Relaxed structures from a DFT study of CH2CNH adsorbed on Ni-terminated δ-Ni2Si(100) (axes b < a < c)

They can include metastable forms and reference structures, such as a clean host or a free molecule. Learned potentials proposed many of the starting structures, and made any amorphous part.

A slab (C2H3NNi48Si24), relaxed in rev-vdW-DF2 with the first 32 atoms held:
78
Lattice="10.2355 0 0 -0.551 10.2207 0 0 0 22.5" pbc="T T F"
Ni 0.311 1.679 6
Ni 7.85 4.234 6
Ni 5.154 6.789 6
Ni 2.457 9.344 6
Ni 4.737 0.949 6.646
Ni 2.041 3.504 6.646
Ni 9.58 6.059 6.646
Ni 6.883 8.614 6.646
Si 9.008 0.055 6.872
Si 6.311 2.61 6.872
Si 3.615 5.165 6.872
Si 0.918 7.72 6.872
Si 2.542 1.332 7.232
Si -0.155 3.887 7.232
Si 7.384 6.443 7.232
Si 4.687 8.998 7.232
Ni 8.507 2.226 7.459
Ni 5.81 4.782 7.459
Ni 3.114 7.337 7.459
Ni 0.417 9.892 7.459
Ni 6.777 0.401 8.104
Ni 4.081 2.956 8.104
Ni 1.384 5.511 8.104
Ni 8.923 8.067 8.104
Ni 0.762 2.154 8.508
Ni 8.3 4.709 8.508
Ni 5.604 7.264 8.508
Ni 2.907 9.819 8.508
Ni 9.268 0.329 9.154
Ni 6.571 2.884 9.154
Ni 3.874 5.439 9.154
Ni 1.178 7.994 9.154
Si 2.31 3.77 9.347
Si 9.833 6.327 9.26
Si 7.134 8.895 9.346
Si 4.997 1.221 9.35
Si 8.731 2.462 9.795
Si 6.034 5.019 9.792
Si 3.34 7.569 9.78
Si 0.639 10.134 9.78
Ni 2.776 1.577 9.937
Ni 0.085 4.129 9.889
Ni 7.615 6.692 9.9
Ni 4.92 9.243 9.936
Ni 7.194 0.844 10.539
Ni 4.505 3.391 10.536
Ni 1.818 5.908 10.593
Ni 9.298 8.526 10.57
Ni 0.363 1.733 11.037
Ni 5.197 6.835 11.038
Ni 2.503 9.393 11.038
Ni 7.881 4.266 11.072
Ni 9.562 6.037 11.455
Ni 4.726 0.932 11.582
Ni 2.014 3.503 11.589
Ni 6.884 8.585 11.587
Si 0.887 7.694 11.954
Ni 8.495 2.174 12.232
Si -0.185 3.873 12.193
Ni 5.772 4.758 12.23
Si 7.365 6.423 12.21
Ni 3.109 7.317 12.215
Ni 0.394 9.888 12.209
Si 2.535 1.329 12.267
Si 6.258 2.543 12.286
Si 3.534 5.094 12.273
Si 4.688 8.986 12.266
Si 8.388 10.17 12.324
Ni 6.746 0.363 12.909
Ni 4.055 2.921 12.9
Ni 1.251 5.542 13.013
Ni 8.941 7.965 12.975
C 0.376 6.307 14.496
N 9.672 7.169 14.591
C 1.284 5.413 15.046
H 0.946 4.438 15.406
H 2.231 5.783 15.449
H 9.362 7.379 15.549

A slab (C2H3NNi48Si24), relaxed in rev-vdW-DF2 with the first 32 atoms held:
78
Lattice="10.2355 0 0 -0.551 10.2207 0 0 0 22.5" pbc="T T F"
Ni 0.311 1.679 6
Ni 7.85 4.234 6
Ni 5.154 6.789 6
Ni 2.457 9.344 6
Ni 4.737 0.949 6.646
Ni 2.041 3.504 6.646
Ni 9.58 6.059 6.646
Ni 6.883 8.614 6.646
Si 9.008 0.055 6.872
Si 6.311 2.61 6.872
Si 3.615 5.165 6.872
Si 0.918 7.72 6.872
Si 2.542 1.332 7.232
Si -0.155 3.887 7.232
Si 7.384 6.443 7.232
Si 4.687 8.998 7.232
Ni 8.507 2.226 7.459
Ni 5.81 4.782 7.459
Ni 3.114 7.337 7.459
Ni 0.417 9.892 7.459
Ni 6.777 0.401 8.104
Ni 4.081 2.956 8.104
Ni 1.384 5.511 8.104
Ni 8.923 8.067 8.104
Ni 0.762 2.154 8.508
Ni 8.3 4.709 8.508
Ni 5.604 7.264 8.508
Ni 2.907 9.819 8.508
Ni 9.268 0.329 9.154
Ni 6.571 2.884 9.154
Ni 3.874 5.439 9.154
Ni 1.178 7.994 9.154
Si 7.119 8.865 9.141
Si 2.301 3.78 9.348
Si 4.996 1.221 9.425
Si 9.837 6.331 9.422
Si 8.732 2.485 9.786
Si 6.034 5.009 9.778
Si 3.332 7.575 9.781
Si 0.667 10.133 9.782
Ni 2.777 1.584 9.931
Ni 0.08 4.136 9.937
Ni 7.615 6.696 9.931
Ni 4.926 9.242 9.944
Ni 4.5 3.366 10.54
Ni 1.768 5.953 10.537
Ni 9.41 8.477 10.548
Ni 7.159 0.909 10.574
Ni 0.36 1.73 11.042
Ni 7.893 4.298 11.031
Ni 5.205 6.837 11.03
Ni 2.52 9.4 11.037
Ni 6.981 8.719 11.304
Ni 2.033 3.496 11.579
Ni 4.772 0.794 11.699
Ni 9.415 6.07 11.7
Si 9.064 0.119 11.991
Ni 8.482 2.277 12.239
Ni 5.788 4.72 12.184
Ni 3.051 7.31 12.175
Ni 0.454 9.859 12.232
Si 2.562 1.322 12.253
Si 6.233 2.485 12.326
Si -0.156 3.906 12.263
Si 3.559 5.107 12.28
Si 7.179 6.553 12.308
Si 0.787 7.628 12.296
Si 4.813 8.8 12.328
Ni 4.054 2.914 12.898
Ni 1.342 5.488 12.9
Ni 8.797 8.219 12.927
Ni 6.978 0.315 12.969
N 7.044 7.662 13.832
C 6.027 8.686 13.85
H 7.211 7.26 14.763
C 6.023 9.686 14.829
H 5.091 10.207 15.062
H 6.803 9.719 15.597

A slab (C2H3NNi48Si24), relaxed in rev-vdW-DF2 with the first 32 atoms held:
78
Lattice="10.2355 0 0 -0.551 10.2207 0 0 0 22.5" pbc="T T F"
Ni 0.311 1.679 6
Ni 7.85 4.234 6
Ni 5.154 6.789 6
Ni 2.457 9.344 6
Ni 4.737 0.949 6.646
Ni 2.041 3.504 6.646
Ni 9.58 6.059 6.646
Ni 6.883 8.614 6.646
Si 9.008 0.055 6.872
Si 6.311 2.61 6.872
Si 3.615 5.165 6.872
Si 0.918 7.72 6.872
Si 2.542 1.332 7.232
Si -0.155 3.887 7.232
Si 7.384 6.443 7.232
Si 4.687 8.998 7.232
Ni 8.507 2.226 7.459
Ni 5.81 4.782 7.459
Ni 3.114 7.337 7.459
Ni 0.417 9.892 7.459
Ni 6.777 0.401 8.104
Ni 4.081 2.956 8.104
Ni 1.384 5.511 8.104
Ni 8.923 8.067 8.104
Ni 0.762 2.154 8.508
Ni 8.3 4.709 8.508
Ni 5.604 7.264 8.508
Ni 2.907 9.819 8.508
Ni 9.268 0.329 9.154
Ni 6.571 2.884 9.154
Ni 3.874 5.439 9.154
Ni 1.178 7.994 9.154
Si 4.994 1.204 9.252
Si 9.837 6.334 9.346
Si 2.295 3.784 9.359
Si 7.135 8.886 9.401
Si 8.742 2.474 9.775
Si 6.024 5.032 9.793
Si 3.337 7.565 9.78
Si 0.65 10.123 9.792
Ni 2.787 1.582 9.894
Ni 0.071 4.131 9.931
Ni 7.617 6.693 9.933
Ni 4.91 9.237 9.959
Ni 7.236 0.826 10.513
Ni 1.771 5.925 10.518
Ni 9.319 8.518 10.54
Ni 4.473 3.408 10.583
Ni 0.375 1.723 11.017
Ni 7.878 4.3 11.042
Ni 5.213 6.86 11.042
Ni 2.522 9.364 11.081
Ni 4.77 0.954 11.446
Ni 2.037 3.456 11.598
Ni 9.562 6.051 11.577
Ni 6.769 8.628 11.667
Si 6.306 2.649 12.032
Ni 3.09 7.207 12.147
Si 2.538 1.286 12.187
Ni 8.536 2.213 12.188
Ni 5.761 4.807 12.237
Ni 0.381 9.868 12.209
Si -0.157 3.889 12.261
Si 7.369 6.462 12.268
Si 0.871 7.659 12.271
Si 8.375 10.195 12.264
Si 3.529 4.99 12.399
Si 4.556 8.98 12.424
Ni 6.714 0.569 12.868
Ni 1.342 5.475 12.905
Ni 8.894 8.036 12.9
Ni 4.097 2.76 13.013
C 5.284 0.603 14.111
N 4.192 9.58 14.114
C 4.696 1.744 14.732
H 3.347 9.379 14.668
H 5.393 2.527 15.055
H 3.878 1.554 15.445

A slab (C2H3NNi48Si24), relaxed in rev-vdW-DF2 with the first 32 atoms held:
78
Lattice="10.2355 0 0 -0.551 10.2207 0 0 0 22.5" pbc="T T F"
Ni 0.311 1.679 6
Ni 7.85 4.234 6
Ni 5.154 6.789 6
Ni 2.457 9.344 6
Ni 4.737 0.949 6.646
Ni 2.041 3.504 6.646
Ni 9.58 6.059 6.646
Ni 6.883 8.614 6.646
Si 9.008 0.055 6.872
Si 6.311 2.61 6.872
Si 3.615 5.165 6.872
Si 0.918 7.72 6.872
Si 2.542 1.332 7.232
Si -0.155 3.887 7.232
Si 7.384 6.443 7.232
Si 4.687 8.998 7.232
Ni 8.507 2.226 7.459
Ni 5.81 4.782 7.459
Ni 3.114 7.337 7.459
Ni 0.417 9.892 7.459
Ni 6.777 0.401 8.104
Ni 4.081 2.956 8.104
Ni 1.384 5.511 8.104
Ni 8.923 8.067 8.104
Ni 0.762 2.154 8.508
Ni 8.3 4.709 8.508
Ni 5.604 7.264 8.508
Ni 2.907 9.819 8.508
Ni 9.268 0.329 9.154
Ni 6.571 2.884 9.154
Ni 3.874 5.439 9.154
Ni 1.178 7.994 9.154
Si 2.299 3.778 9.348
Si 7.143 8.87 9.269
Si 4.99 1.232 9.354
Si 9.832 6.329 9.381
Si 8.719 2.474 9.793
Si 6.032 5.013 9.786
Si 3.349 7.565 9.795
Si 0.648 10.141 9.773
Ni 2.766 1.575 9.932
Ni 0.079 4.133 9.928
Ni 4.932 9.252 9.875
Ni 7.613 6.684 9.962
Ni 4.47 3.372 10.523
Ni 1.783 5.958 10.538
Ni 9.376 8.498 10.515
Ni 7.173 0.845 10.597
Ni 0.335 1.738 11.045
Ni 7.906 4.314 11.038
Ni 2.511 9.383 11.015
Ni 5.228 6.82 11.091
Ni 6.903 8.618 11.471
Ni 4.731 0.907 11.594
Ni 2.016 3.492 11.578
Ni 9.503 6.079 11.639
Si 9.001 0.096 12.064
Si 4.659 8.958 12.149
Ni 8.454 2.259 12.233
Ni 5.772 4.665 12.163
Ni 3.082 7.305 12.215
Ni 0.441 9.877 12.194
Si 2.536 1.331 12.263
Si -0.175 3.91 12.265
Si 3.553 5.095 12.277
Si 0.848 7.645 12.267
Si 6.22 2.455 12.376
Si 7.299 6.394 12.396
Ni 4.032 2.916 12.909
Ni 1.353 5.481 12.905
Ni 8.86 8.22 12.864
Ni 6.784 0.235 13.016
C 7.451 8.16 14.117
C 7.145 6.737 14.377
N 6.629 9.155 14.405
H 7.967 6.16 14.822
H 6.172 6.514 14.85
H 5.891 8.89 15.078

A slab (C2H3NNi48Si24), relaxed in rev-vdW-DF2 with the first 32 atoms held:
78
Lattice="10.2355 0 0 -0.551 10.2207 0 0 0 22.5" pbc="T T F"
Ni 0.311 1.679 6
Ni 7.85 4.234 6
Ni 5.154 6.789 6
Ni 2.457 9.344 6
Ni 4.737 0.949 6.646
Ni 2.041 3.504 6.646
Ni 9.58 6.059 6.646
Ni 6.883 8.614 6.646
Si 9.008 0.055 6.872
Si 6.311 2.61 6.872
Si 3.615 5.165 6.872
Si 0.918 7.72 6.872
Si 2.542 1.332 7.232
Si -0.155 3.887 7.232
Si 7.384 6.443 7.232
Si 4.687 8.998 7.232
Ni 8.507 2.226 7.459
Ni 5.81 4.782 7.459
Ni 3.114 7.337 7.459
Ni 0.417 9.892 7.459
Ni 6.777 0.401 8.104
Ni 4.081 2.956 8.104
Ni 1.384 5.511 8.104
Ni 8.923 8.067 8.104
Ni 0.762 2.154 8.508
Ni 8.3 4.709 8.508
Ni 5.604 7.264 8.508
Ni 2.907 9.819 8.508
Ni 9.268 0.329 9.154
Ni 6.571 2.884 9.154
Ni 3.874 5.439 9.154
Ni 1.178 7.994 9.154
Si 2.276 3.754 9.254
Si 9.818 6.34 9.344
Si 5.006 1.203 9.369
Si 7.142 8.892 9.382
Si 6.074 5.047 9.723
Si 3.363 7.604 9.735
Si 8.728 2.482 9.807
Si 0.666 10.131 9.806
Ni 2.791 1.575 9.927
Ni 0.065 4.144 9.93
Ni 7.627 6.7 9.967
Ni 4.925 9.25 9.985
Ni 7.206 0.837 10.543
Ni 4.626 3.359 10.548
Ni 9.336 8.53 10.54
Ni 1.736 6.056 10.553
Ni 0.355 1.726 11.045
Ni 5.192 6.799 11
Ni 7.728 4.285 11.138
Ni 2.525 9.231 11.136
Ni 2.007 3.489 11.472
Ni 4.678 0.965 11.632
Si 3.587 5.147 11.563
Ni 9.587 6.009 11.592
Ni 6.848 8.57 11.622
Ni 8.489 2.199 12.219
Si 6.241 2.578 12.248
Si 0.902 7.643 12.219
Ni 0.402 9.873 12.22
Si 2.519 1.357 12.269
Si -0.157 3.874 12.289
Si 7.374 6.401 12.309
Si 4.652 8.961 12.333
Si 8.387 10.194 12.306
Ni 3.183 7.159 12.548
Ni 5.696 4.827 12.586
Ni 6.73 0.382 12.891
Ni 3.988 3.108 12.943
Ni 8.924 8.012 12.885
Ni 1.456 5.424 12.973
N 4.317 4.82 13.999
C 3.256 5.761 13.973
C 2.208 5.713 14.908
H 4.591 4.583 14.962
H 1.689 6.627 15.202
H 2.159 4.881 15.622
